Relaxed crystal structures

La2NiPtO6 (P21/c), relaxed in HSE06:
{"group": "P2_1/c", "cell": {"a": 5.54, "b": 5.676, "c": 9.623, "beta": 125.04}, "sites": [["La", "4e", 0.2375, 0.0521, 0.7496], ["Ni", "2a", 0, 0, 0], ["Pt", "2d", 0.5, 0, 0.5], ["O", "4e", 0.1613, 0.2024, 0.4535], ["O", "4e", 0.2527, 0.71, 0.4526], ["O", "4e", 0.3409, 0.0227, 0.2528]]}

La2MgHfO6 (P21/c), relaxed in HSE06:
{"group": "P2_1/c", "cell": {"a": 5.645, "b": 5.769, "c": 9.82, "beta": 124.82}, "sites": [["La", "4e", 0.2371, 0.0445, 0.7488], ["Mg", "2a", 0, 0, 0], ["Hf", "2d", 0.5, 0, 0.5], ["O", "4e", 0.156, 0.2029, 0.4495], ["O", "4e", 0.2434, 0.7078, 0.4464], ["O", "4e", 0.3499, 0.0326, 0.2522]]}

LiLa2AsO6 (R-3), relaxed in HSE06:
{"group": "R-3", "cell": {"a": 5.474, "c": 13.148}, "sites": [["La", "6c", 0, 0, 0.2499], ["As", "3a", 0, 0, 0], ["Li", "3b", 0, 0, 0.5], ["O", "18f", 0.5659, 0.024, 0.2539]]}

LiLa2BiO6 (P21/c), relaxed in HSE06:
{"group": "P2_1/c", "cell": {"a": 5.676, "b": 5.928, "c": 9.848, "beta": 124.31}, "sites": [["La", "4e", 0.231, 0.0589, 0.7486], ["Li", "2a", 0, 0, 0], ["Bi", "2d", 0.5, 0, 0.5], ["O", "4e", 0.1501, 0.1908, 0.4461], ["O", "4e", 0.251, 0.7087, 0.4389], ["O", "4e", 0.3668, 0.0425, 0.2565]]}

NaLa2SbO6 (P21/c), relaxed in r2SCAN+U:
{"group": "P2_1/c", "cell": {"a": 5.695, "b": 5.963, "c": 9.901, "beta": 124.45}, "sites": [["La", "4e", 0.2313, 0.0572, 0.7479], ["Na", "2a", 0, 0, 0], ["Sb", "2d", 0.5, 0, 0.5], ["O", "4e", 0.1649, 0.1778, 0.4492], ["O", "4e", 0.2632, 0.7216, 0.4346], ["O", "4e", 0.3824, 0.0471, 0.2707]]}

CaLa2SiO6 (Cmc21), relaxed in HSE06:
{"group": "Cmc2_1", "cell": {"a": 9.297, "b": 11.663, "c": 5.595}, "sites": [["La", "8b", 0.2981, 0.1061, 0.5], ["Ca", "4a", 0, 0.0918, 0.0425], ["Si", "4a", 0, 0.3067, 0.448], ["O", "8b", 0.1624, -0.0144, 0.271], ["O", "8b", 0.1392, 0.2446, 0.3207], ["O", "4a", 0, 0.4399, 0.3469], ["O", "4a", 0, 0.2974, 0.7382]]}

LiLa2RuO6 (P21/c), relaxed in HSE06:
{"group": "P2_1/c", "cell": {"a": 5.525, "b": 5.684, "c": 9.561, "beta": 125.2}, "sites": [["La", "4e", 0.2388, 0.0528, 0.7489], ["Li", "2a", 0, 0, 0], ["Ru", "2d", 0.5, 0, 0.5], ["O", "4e", 0.1756, 0.1932, 0.4578], ["O", "4e", 0.2632, 0.7198, 0.4543], ["O", "4e", 0.3429, 0.0231, 0.2598]]}
